Relaxed crystal structures

CsOsWO6 (Imma), relaxed in r2SCAN:
{"group": "Imma", "cell": {"a": 7.292, "b": 7.207, "c": 10.299}, "sites": [["Cs", "4e", 0, 0.25, 0.6291], ["Os", "4a", 0, 0, 0], ["W", "4c", 0.25, 0.25, 0.25], ["O", "4e", 0, 0.25, 0.9407], ["O", "4e", 0, 0.25, 0.3121], ["O", "16j", 0.186, 0.0625, 0.1289]]}

CsRuWO6 (Imma), relaxed in r2SCAN:
{"group": "Imma", "cell": {"a": 7.287, "b": 7.167, "c": 10.265}, "sites": [["Cs", "4e", 0, 0.25, 0.6299], ["Ru", "4a", 0, 0, 0], ["W", "4c", 0.25, 0.25, 0.25], ["O", "4e", 0, 0.25, 0.9404], ["O", "4e", 0, 0.25, 0.3123], ["O", "16j", 0.1859, 0.0618, 0.1286]]}

KRuWO6 (Pmmm), relaxed in r2SCAN:
{"group": "Pmmm", "cell": {"a": 5.394, "b": 5.451, "c": 3.834}, "sites": [["Ru", "1a", 0, 0, 0], ["W", "1f", 0.5, 0.5, 0], ["K", "1d", 0.5, 0, 0.5], ["O", "1c", 0, 0, 0.5], ["O", "1h", 0.5, 0.5, 0.5], ["O", "4y", 0.2542, 0.2511, 0]]}

K2WTcO6 (P4/mmm), relaxed in r2SCAN:
{"group": "P4/mmm", "cell": {"a": 5.551, "c": 3.914}, "sites": [["Tc", "1a", 0, 0, 0], ["W", "1c", 0.5, 0.5, 0], ["K", "2e", 0, 0.5, 0.5], ["O", "1b", 0, 0, 0.5], ["O", "1d", 0.5, 0.5, 0.5], ["O", "4j", 0.257, 0.257, 0]]}

K2WTcO6 (P4/mmm), relaxed in HSE06:
{"group": "P4/mmm", "cell": {"a": 5.542, "c": 3.914}, "sites": [["Tc", "1a", 0, 0, 0], ["W", "1c", 0.5, 0.5, 0], ["K", "2e", 0, 0.5, 0.5], ["O", "1b", 0, 0, 0.5], ["O", "1d", 0.5, 0.5, 0.5], ["O", "4j", 0.2583, 0.2583, 0]]}

K2WTcO6 (P-6m2), relaxed in r2SCAN:
{"group": "P-6m2", "cell": {"a": 5.769, "c": 9.442}, "sites": [["Tc", "2h", "1/3", "2/3", 0.1309], ["W", "2i", "2/3", "1/3", 0.3527], ["K", "1e", "2/3", "1/3", 0], ["K", "1d", "1/3", "2/3", 0.5], ["K", "2g", 0, 0, 0.2435], ["O", "3j", 0.1818, 0.8182, 0], ["O", "3k", 0.8101, 0.1899, 0.5], ["O", "6n", 0.5048, 0.4952, 0.2548]]}

K2WTcO6 (R-3m), relaxed in r2SCAN:
{"group": "R-3m", "cell": {"a": 5.559, "c": 27.229}, "sites": [["K", "3a", 0, 0, 0], ["K", "3b", 0, 0, 0.5], ["K", "6c", 0, 0, 0.2509], ["W", "6c", 0, 0, 0.1229], ["Tc", "6c", 0, 0, 0.3724], ["O", "9e", 0.5, 0, 0], ["O", "9d", 0.5, 0, 0.5], ["O", "18h", 0.1622, 0.8378, 0.0852]]}
